Relaxed structures: KYRuH6

In KYRuH6, every K atom was replaced by Na, Rb or Cs. Each began in the structure of KYRuH6, and the atoms and the lattice relaxed within its symmetry.

KYRuH6 (F-43m), relaxed in N12 (VASP):
{"group": "F-43m", "cell": {"a": 7.194}, "sites": [["H", "24g", 0.0127, 0.25, 0.25], ["K", "4a", 0, 0, 0], ["Ru", "4c", 0.25, 0.25, 0.25], ["Y", "4b", 0, 0, 0.5]]}

KYRuH6 (F-43m), relaxed in LDA (GPAW):
{"group": "F-43m", "cell": {"a": 7.132}, "sites": [["H", "24g", 0.0116, 0.25, 0.25], ["K", "4a", 0, 0, 0], ["Ru", "4c", 0.25, 0.25, 0.25], ["Y", "4b", 0, 0, 0.5]]}

KYRuH6 (F-43m), relaxed in revTPSS (VASP):
{"group": "F-43m", "cell": {"a": 7.246}, "sites": [["H", "24g", 0.0103, 0.25, 0.25], ["K", "4a", 0, 0, 0], ["Ru", "4c", 0.25, 0.25, 0.25], ["Y", "4b", 0, 0, 0.5]]}

KYRuH6 (F-43m), relaxed in PBE0 (VASP):
{"group": "F-43m", "cell": {"a": 7.269}, "sites": [["H", "24g", 0.0146, 0.25, 0.25], ["K", "4a", 0, 0, 0], ["Ru", "4c", 0.25, 0.25, 0.25], ["Y", "4b", 0, 0, 0.5]]}

NaYRuH6 (F-43m), relaxed in PBEsol (VASP):
{"group": "F-43m", "cell": {"a": 6.935}, "sites": [["H", "24g", 0.0049, 0.25, 0.25], ["Na", "4a", 0, 0, 0], ["Ru", "4c", 0.25, 0.25, 0.25], ["Y", "4b", 0, 0, 0.5]]}

NaYRuH6 (F-43m), relaxed in N12 (VASP):
{"group": "F-43m", "cell": {"a": 6.906}, "sites": [["H", "24g", 0.0046, 0.25, 0.25], ["Na", "4a", 0, 0, 0], ["Ru", "4c", 0.25, 0.25, 0.25], ["Y", "4b", 0, 0, 0.5]]}

NaYRuH6 (F-43m), relaxed in LDA (GPAW):
{"group": "F-43m", "cell": {"a": 6.857}, "sites": [["H", "24g", 0.0037, 0.25, 0.25], ["Na", "4a", 0, 0, 0], ["Ru", "4c", 0.25, 0.25, 0.25], ["Y", "4b", 0, 0, 0.5]]}

NaYRuH6 (F-43m), relaxed in revTPSS (VASP):
{"group": "F-43m", "cell": {"a": 6.961}, "sites": [["H", "24g", 0.0025, 0.25, 0.25], ["Na", "4a", 0, 0, 0], ["Ru", "4c", 0.25, 0.25, 0.25], ["Y", "4b", 0, 0, 0.5]]}

NaYRuH6 (F-43m), relaxed in HSE06 (our DFT code):
{"group": "F-43m", "cell": {"a": 6.979}, "sites": [["H", "24g", 0.007, 0.25, 0.25], ["Na", "4a", 0, 0, 0], ["Ru", "4c", 0.25, 0.25, 0.25], ["Y", "4b", 0, 0, 0.5]]}

NaYRuH6 (F-43m), relaxed in PBE0 (VASP):
{"group": "F-43m", "cell": {"a": 6.974}, "sites": [["H", "24g", 0.0066, 0.25, 0.25], ["Na", "4a", 0, 0, 0], ["Ru", "4c", 0.25, 0.25, 0.25], ["Y", "4b", 0, 0, 0.5]]}

RbYRuH6 (F-43m), unstable to distortion according to a learned potential, relaxed in PBEsol (VASP):
{"group": "F-43m", "cell": {"a": 7.396}, "sites": [["H", "24g", 0.0181, 0.25, 0.25], ["Rb", "4a", 0, 0, 0], ["Ru", "4c", 0.25, 0.25, 0.25], ["Y", "4b", 0, 0, 0.5]]}

RbYRuH6 (F-43m), unstable to distortion according to a learned potential, relaxed in N12 (VASP):
{"group": "F-43m", "cell": {"a": 7.374}, "sites": [["H", "24g", 0.0178, 0.25, 0.25], ["Rb", "4a", 0, 0, 0], ["Ru", "4c", 0.25, 0.25, 0.25], ["Y", "4b", 0, 0, 0.5]]}

RbYRuH6 (F-43m), unstable to distortion according to a learned potential, relaxed in LDA (GPAW):
{"group": "F-43m", "cell": {"a": 7.318}, "sites": [["H", "24g", 0.017, 0.25, 0.25], ["Rb", "4a", 0, 0, 0], ["Ru", "4c", 0.25, 0.25, 0.25], ["Y", "4b", 0, 0, 0.5]]}

RbYRuH6 (F-43m), unstable to distortion according to a learned potential, relaxed in revTPSS (VASP):
{"group": "F-43m", "cell": {"a": 7.419}, "sites": [["H", "24g", 0.015, 0.25, 0.25], ["Rb", "4a", 0, 0, 0], ["Ru", "4c", 0.25, 0.25, 0.25], ["Y", "4b", 0, 0, 0.5]]}

RbYRuH6 (F-43m), unstable to distortion according to a learned potential, relaxed in HSE06 (our DFT code):
{"group": "F-43m", "cell": {"a": 7.449}, "sites": [["H", "24g", 0.0199, 0.25, 0.25], ["Rb", "4a", 0, 0, 0], ["Ru", "4c", 0.25, 0.25, 0.25], ["Y", "4b", 0, 0, 0.5]]}

RbYRuH6 (F-43m), unstable to distortion according to a learned potential, relaxed in PBE0 (VASP):
{"group": "F-43m", "cell": {"a": 7.445}, "sites": [["H", "24g", 0.0194, 0.25, 0.25], ["Rb", "4a", 0, 0, 0], ["Ru", "4c", 0.25, 0.25, 0.25], ["Y", "4b", 0, 0, 0.5]]}

CsYRuH6 (F-43m), unstable to distortion according to a learned potential, relaxed in PBEsol (VASP):
{"group": "F-43m", "cell": {"a": 7.644}, "sites": [["Cs", "4a", 0, 0, 0], ["H", "24g", 0.0249, 0.25, 0.25], ["Ru", "4c", 0.25, 0.25, 0.25], ["Y", "4b", 0, 0, 0.5]]}

CsYRuH6 (F-43m), unstable to distortion according to a learned potential, relaxed in N12 (VASP):
{"group": "F-43m", "cell": {"a": 7.638}, "sites": [["Cs", "4a", 0, 0, 0], ["H", "24g", 0.0254, 0.25, 0.25], ["Ru", "4c", 0.25, 0.25, 0.25], ["Y", "4b", 0, 0, 0.5]]}

CsYRuH6 (F-43m), unstable to distortion according to a learned potential, relaxed in LDA (GPAW):
{"group": "F-43m", "cell": {"a": 7.567}, "sites": [["Cs", "4a", 0, 0, 0], ["H", "24g", 0.0241, 0.25, 0.25], ["Ru", "4c", 0.25, 0.25, 0.25], ["Y", "4b", 0, 0, 0.5]]}

CsYRuH6 (F-43m), unstable to distortion according to a learned potential, relaxed in revTPSS (VASP):
{"group": "F-43m", "cell": {"a": 7.674}, "sites": [["Cs", "4a", 0, 0, 0], ["H", "24g", 0.0221, 0.25, 0.25], ["Ru", "4c", 0.25, 0.25, 0.25], ["Y", "4b", 0, 0, 0.5]]}

CsYRuH6 (F-43m), unstable to distortion according to a learned potential, relaxed in HSE06 (our DFT code):
{"group": "F-43m", "cell": {"a": 7.7}, "sites": [["Cs", "4a", 0, 0, 0], ["H", "24g", 0.0266, 0.25, 0.25], ["Ru", "4c", 0.25, 0.25, 0.25], ["Y", "4b", 0, 0, 0.5]]}

CsYRuH6 (F-43m), unstable to distortion according to a learned potential, relaxed in PBE0 (VASP):
{"group": "F-43m", "cell": {"a": 7.698}, "sites": [["Cs", "4a", 0, 0, 0], ["H", "24g", 0.0262, 0.25, 0.25], ["Ru", "4c", 0.25, 0.25, 0.25], ["Y", "4b", 0, 0, 0.5]]}

RbYRuH6 (F-43m), held on the lattice of KYRuH6, relaxed in r2SCAN (our DFT code):
{"group": "F-43m", "cell": {"a": 7.286}, "sites": [["H", "24g", 0.0154, 0.25, 0.25], ["Rb", "4a", 0, 0, 0], ["Ru", "4c", 0.25, 0.25, 0.25], ["Y", "4b", 0, 0, 0.5]]}

RbYRuH6 (F-43m), held on the lattice of KYRuH6, relaxed in PBEsol (VASP):
{"group": "F-43m", "cell": {"a": 7.22}, "sites": [["H", "24g", 0.013, 0.25, 0.25], ["Rb", "4a", 0, 0, 0], ["Ru", "4c", 0.25, 0.25, 0.25], ["Y", "4b", 0, 0, 0.5]]}

RbYRuH6 (F-43m), held on the lattice of KYRuH6, relaxed in N12 (VASP):
{"group": "F-43m", "cell": {"a": 7.194}, "sites": [["H", "24g", 0.0126, 0.25, 0.25], ["Rb", "4a", 0, 0, 0], ["Ru", "4c", 0.25, 0.25, 0.25], ["Y", "4b", 0, 0, 0.5]]}

RbYRuH6 (F-43m), held on the lattice of KYRuH6, relaxed in LDA (GPAW):
{"group": "F-43m", "cell": {"a": 7.133}, "sites": [["H", "24g", 0.0115, 0.25, 0.25], ["Rb", "4a", 0, 0, 0], ["Ru", "4c", 0.25, 0.25, 0.25], ["Y", "4b", 0, 0, 0.5]]}

RbYRuH6 (F-43m), held on the lattice of KYRuH6, relaxed in revTPSS (VASP):
{"group": "F-43m", "cell": {"a": 7.246}, "sites": [["H", "24g", 0.0102, 0.25, 0.25], ["Rb", "4a", 0, 0, 0], ["Ru", "4c", 0.25, 0.25, 0.25], ["Y", "4b", 0, 0, 0.5]]}

RbYRuH6 (F-43m), held on the lattice of KYRuH6, relaxed in HSE06 (our DFT code):
{"group": "F-43m", "cell": {"a": 7.272}, "sites": [["H", "24g", 0.015, 0.25, 0.25], ["Rb", "4a", 0, 0, 0], ["Ru", "4c", 0.25, 0.25, 0.25], ["Y", "4b", 0, 0, 0.5]]}

RbYRuH6 (F-43m), held on the lattice of KYRuH6, relaxed in PBE0 (VASP):
{"group": "F-43m", "cell": {"a": 7.269}, "sites": [["H", "24g", 0.0146, 0.25, 0.25], ["Rb", "4a", 0, 0, 0], ["Ru", "4c", 0.25, 0.25, 0.25], ["Y", "4b", 0, 0, 0.5]]}
